Relaxed point defects in Cd2GeSiP4 (I-4)

Each is one defect in a periodic cell, named by the atoms that it adds and removes. Nearby atoms may have rearranged, and its site needn't be the most stable one. Unless it was free, the lattice is the bulk crystal's, which may come from another functional.

One interstitial O atom (Cd12Ge6OP24Si6, charge -2), loosely relaxed in r2SCAN:
49
Lattice="2.8638 -8.5915 -5.3251 2.8638 8.5915 -5.3251 8.5915 -2.8638 5.3251" pbc="T T T"
Cd 5.774 0 -10.546
Cd 5.638 -2.922 -7.876
P 4.114 -4.643 -6.786
P 7.184 -1.187 -6.682
P 4.279 1.21 -6.714
Ge 5.659 -5.659 -5.4
Cd 8.582 -2.849 -5.293
Ge 5.716 0.014 -5.32
Cd 2.943 2.909 -5.342
Ge 11.453 0.024 -5.243
P 6.902 -4.273 -3.977
P 4.488 -1.492 -4.016
P 6.915 1.509 -3.967
P 4.562 -7.154 -3.938
P 12.661 -4.227 -3.911
P 10.237 -1.453 -3.911
P 4.524 4.307 -3.925
Cd 2.884 -5.699 -2.671
Si 5.716 -2.854 -2.723
Cd 8.59 0.059 -2.657
Si 5.727 -8.57 -2.647
Cd 8.614 -5.646 -2.623
Si 11.408 -2.886 -2.61
Cd 2.93 -0.024 -2.633
Si 5.712 2.883 -2.646
P 7.081 -1.629 -1.49
P 4.34 -4.03 -1.355
P 4.321 1.699 -1.352
P 7.117 4.097 -1.364
P 7.149 -7.386 -1.348
P 9.977 -3.968 -1.289
P 1.398 -1.639 -1.337
P 10.064 1.694 -1.33
P 10.059 -9.794 -1.16
Cd 11.433 -5.744 -0.144
Cd 5.752 -5.706 -0.001
Ge 2.866 -2.832 0.03
Cd 5.741 -0.003 -0.019
Ge 8.589 2.922 0.027
Ge 8.418 -2.62 0.199
P 7.344 1.507 1.332
P 9.811 -7.078 1.402
P 7.366 -4.351 1.427
P 4.05 -1.363 1.392
O 7.279 -1.377 1.356
P 9.993 -1.379 1.367
Si 8.243 -0.353 2.316
Si 8.593 -5.712 2.679
Cd 5.76 -2.774 2.746

One interstitial O atom (Cd12Ge6OP24Si6, charge -1, atomic moments summing to 0.6 μB), loosely relaxed in r2SCAN:
49
Lattice="2.8638 -8.5915 -5.3251 2.8638 8.5915 -5.3251 8.5915 -2.8638 5.3251" pbc="T T T"
Cd 5.761 -0.023 -10.541
Si 8.583 0.011 -7.963
Cd 5.65 -2.924 -7.898
P 4.131 -4.646 -6.784
P 7.172 -1.198 -6.688
P 4.262 1.2 -6.721
Ge 5.655 -5.703 -5.371
Cd 2.93 2.907 -5.359
Cd 8.575 -2.856 -5.312
Ge 5.71 0.011 -5.334
Ge 5.732 5.739 -5.298
Ge 11.453 0.015 -5.248
P 6.886 -4.268 -3.994
P 4.496 -1.499 -4.026
P 6.913 1.505 -3.985
P 4.541 -7.173 -3.922
P 12.637 -4.254 -3.906
P 10.224 -1.465 -3.93
P 4.516 4.289 -3.93
Cd 2.866 -5.7 -2.665
Si 5.706 -2.863 -2.723
Cd 8.581 0.052 -2.683
Si 5.723 2.873 -2.659
Cd 8.536 -5.628 -2.589
Si 11.393 -2.887 -2.623
Cd 2.947 -0.061 -2.615
P 7.077 -1.631 -1.494
P 4.338 -4.045 -1.359
P 10.06 1.687 -1.355
P 7.112 4.107 -1.389
P 7.134 -7.398 -1.333
P 9.977 -3.979 -1.289
P 1.394 -1.647 -1.325
P 4.351 1.669 -1.329
P 10.072 -9.801 -1.164
Cd 11.42 -5.745 -0.122
Cd 5.759 -5.69 0.011
Cd 5.767 -0.019 0.041
Ge 8.589 2.933 -0.028
Ge 8.448 -2.608 0.176
O 7.334 -1.231 1.303
P 9.795 -7.082 1.4
P 7.368 -4.303 1.423
P 4.039 -1.373 1.395
P 10.017 -1.395 1.39
P 7.386 1.581 1.412
Si 8.311 -0.298 2.368
Si 8.588 -5.694 2.672
Cd 5.767 -2.75 2.734

One interstitial O atom (Cd24Ge12OP48Si12), loosely relaxed in r2SCAN:
97
Lattice="8.5915 8.5915 5.3251 8.5915 -8.5915 -5.3251 -5.7277 5.7277 -10.6502" pbc="T T T"
P 4.536 -1.499 -14.624
Cd 2.862 -0.042 -13.323
P 4.355 -4.222 -12.188
P -1.364 1.622 -12.02
P 4.302 1.665 -12.043
Cd 5.768 0.046 -10.755
Ge 8.566 2.849 -10.658
Ge 2.862 2.857 -10.636
P 4.369 -1.705 -9.587
P 1.669 1.369 -9.274
P 7.371 1.381 -9.291
P -1.635 4.288 -9.33
P 4.074 4.321 -9.288
P 9.774 4.311 -9.306
P 1.666 7.102 -9.292
P 7.385 7.114 -9.292
O 3.363 -1.235 -8.392
Cd 11.413 2.745 -8.107
Cd 5.857 -3.037 -8.033
Si 8.565 -0.028 -7.996
Cd -0.007 2.831 -7.993
Cd 5.728 2.861 -7.985
Si -2.84 5.672 -8.043
Si 2.869 5.706 -7.992
Si 8.587 5.713 -8.002
Cd -0.001 8.564 -7.998
Cd 5.725 8.584 -7.991
Si 2.725 0.126 -7.732
P 7.187 -6.933 -6.671
P 7.146 -1.219 -6.718
P 9.957 1.179 -6.7
P 1.477 4.495 -6.702
P 7.205 4.512 -6.688
P -1.461 6.868 -6.723
P 4.269 6.903 -6.702
P 10.01 6.868 -6.704
P 1.45 10.227 -6.677
P 4.254 1.273 -6.605
P 1.348 -1.139 -6.516
Ge 11.535 5.567 -5.491
Cd 8.569 -2.852 -5.335
Cd 2.845 -2.843 -5.317
Ge 5.715 -0.01 -5.308
Ge 11.451 0.004 -5.335
Cd 8.605 2.868 -5.307
Ge 0.016 5.693 -5.344
Ge 5.738 5.713 -5.321
Cd 2.844 8.538 -5.346
Cd 8.623 8.538 -5.323
Ge 5.742 11.405 -5.346
Cd 2.86 14.296 -5.33
Cd 2.838 2.896 -5.241
P 6.941 -4.276 -3.962
P 10.249 -1.468 -3.981
P 6.938 1.458 -3.958
P 12.647 1.465 -3.954
P -1.123 4.149 -4.015
P 10.278 4.285 -3.976
P 1.187 7.168 -3.959
P 6.948 7.172 -3.954
P 4.548 9.912 -4.013
P 4.534 -1.49 -3.945
P 1.21 1.43 -3.902
P 4.538 4.273 -3.928
Si 5.745 -2.888 -2.662
Si 11.437 -2.868 -2.679
Cd 8.602 -0.003 -2.66
Si 5.746 2.864 -2.658
Si 11.457 2.878 -2.672
Si 5.736 8.563 -2.663
Cd 2.883 -0.038 -2.636
Cd 14.272 0.008 -2.61
Si 0.031 2.829 -2.628
Cd 2.857 5.725 -2.641
Cd 8.643 5.76 -2.643
P 7.138 -1.68 -1.376
P 12.813 -1.681 -1.358
P 4.347 1.662 -1.367
P 10.064 1.674 -1.372
P 7.151 4.066 -1.372
P 12.842 4.088 -1.365
P 4.335 7.381 -1.355
P 7.104 9.782 -1.358
P 1.399 4.059 -1.341
Cd 5.742 -0.015 -0.021
Cd 11.442 0.007 -0.003
Ge 2.873 2.847 0.005
Ge 8.597 2.857 0.007
Ge 14.305 2.87 0.003
Cd 5.727 5.705 -0.002
Cd 5.703 11.431 -0.017
Ge 8.481 8.611 0.122
P 4.061 4.32 1.37
P 9.786 4.329 1.374
P 7.318 7.101 1.443
Si 8.574 5.704 2.682
P 9.988 6.893 3.966

One interstitial O atom (Cd24Ge12OP48Si12, charge +1, atomic moments summing to 0.6 μB), loosely relaxed in r2SCAN:
97
Lattice="8.5915 8.5915 5.3251 8.5915 -8.5915 -5.3251 -5.7277 5.7277 -10.6502" pbc="T T T"
P 4.529 -1.501 -14.643
Cd 2.862 -0.036 -13.351
P 4.365 -4.228 -12.197
P -1.364 1.621 -12.037
P 4.304 1.637 -12.032
Cd 5.846 0.034 -10.794
Ge 8.576 2.851 -10.666
Ge 2.859 2.85 -10.642
P 4.369 -1.745 -9.625
P 1.66 1.376 -9.277
P 7.381 1.383 -9.292
P -1.631 4.286 -9.349
P 4.07 4.32 -9.303
P 9.783 4.312 -9.31
P 1.665 7.094 -9.304
P 7.382 7.112 -9.312
O 3.391 -1.208 -8.46
Cd 11.415 2.73 -8.115
Si -2.849 5.664 -8.075
Cd 5.902 -3.029 -7.992
Si 8.576 -0.035 -8.007
Cd -0.019 2.831 -7.994
Cd 5.725 2.863 -7.996
Si 2.868 5.702 -8.001
Si 8.583 5.714 -8.018
Cd 0.01 8.578 -8.024
Cd 5.727 8.58 -8.006
Si 2.73 0.131 -7.753
P -1.449 6.847 -6.759
P 7.185 -6.934 -6.689
P 7.159 -1.211 -6.714
P 9.962 1.168 -6.705
P 1.479 4.486 -6.717
P 7.204 4.514 -6.705
P 4.269 6.902 -6.717
P 10 6.884 -6.73
P 1.456 10.225 -6.689
P 4.258 1.268 -6.621
P 1.359 -1.149 -6.549
Ge 11.502 5.552 -5.541
Ge 0.025 5.683 -5.357
Cd 2.849 8.535 -5.358
Ge 5.742 11.405 -5.365
Cd 8.581 -2.86 -5.34
Ge 5.713 -0.009 -5.313
Ge 11.455 -0.015 -5.339
Cd 2.843 2.892 -5.255
Cd 8.597 2.859 -5.33
Ge 5.736 5.71 -5.336
Cd 8.617 8.543 -5.331
P 6.939 -4.275 -3.981
P 4.53 -1.492 -3.959
P 10.247 -1.481 -3.975
P 6.938 1.456 -3.968
P 12.642 1.455 -3.963
P -1.134 4.148 -4.036
P 10.269 4.281 -3.998
P 1.19 7.162 -3.974
P 6.946 7.169 -3.971
P 4.55 9.91 -4.023
P 1.21 1.432 -3.924
P 4.539 4.269 -3.943
Si 5.744 -2.89 -2.679
Si 11.447 -2.883 -2.676
Cd 2.88 -0.035 -2.655
Cd 8.601 -0.001 -2.67
Si 5.745 2.862 -2.671
Si 11.454 2.877 -2.693
Cd 2.861 5.72 -2.655
Cd 8.633 5.754 -2.661
Si 5.734 8.554 -2.675
Cd 14.278 0 -2.628
Si 0.031 2.828 -2.645
P 7.141 -1.689 -1.389
P 12.818 -1.685 -1.363
P 4.346 1.658 -1.382
P 10.063 1.677 -1.387
P 1.4 4.057 -1.359
P 7.15 4.063 -1.385
P 12.838 4.093 -1.389
P 4.335 7.371 -1.365
P 7.104 9.769 -1.37
Cd 5.745 -0.018 -0.046
Cd 11.437 0.006 -0.022
Ge 2.872 2.842 -0.013
Ge 8.595 2.857 -0.005
Ge 14.308 2.87 -0.016
Cd 5.731 5.701 -0.015
Cd 11.437 5.743 -0.005
Cd 5.702 11.405 -0.025
Ge 8.495 8.602 0.101
P 4.061 4.315 1.355
P 9.789 4.326 1.36
P 7.324 7.097 1.424
Si 8.581 5.704 2.668
P 9.991 6.894 3.95
Cd 8.585 8.565 5.297
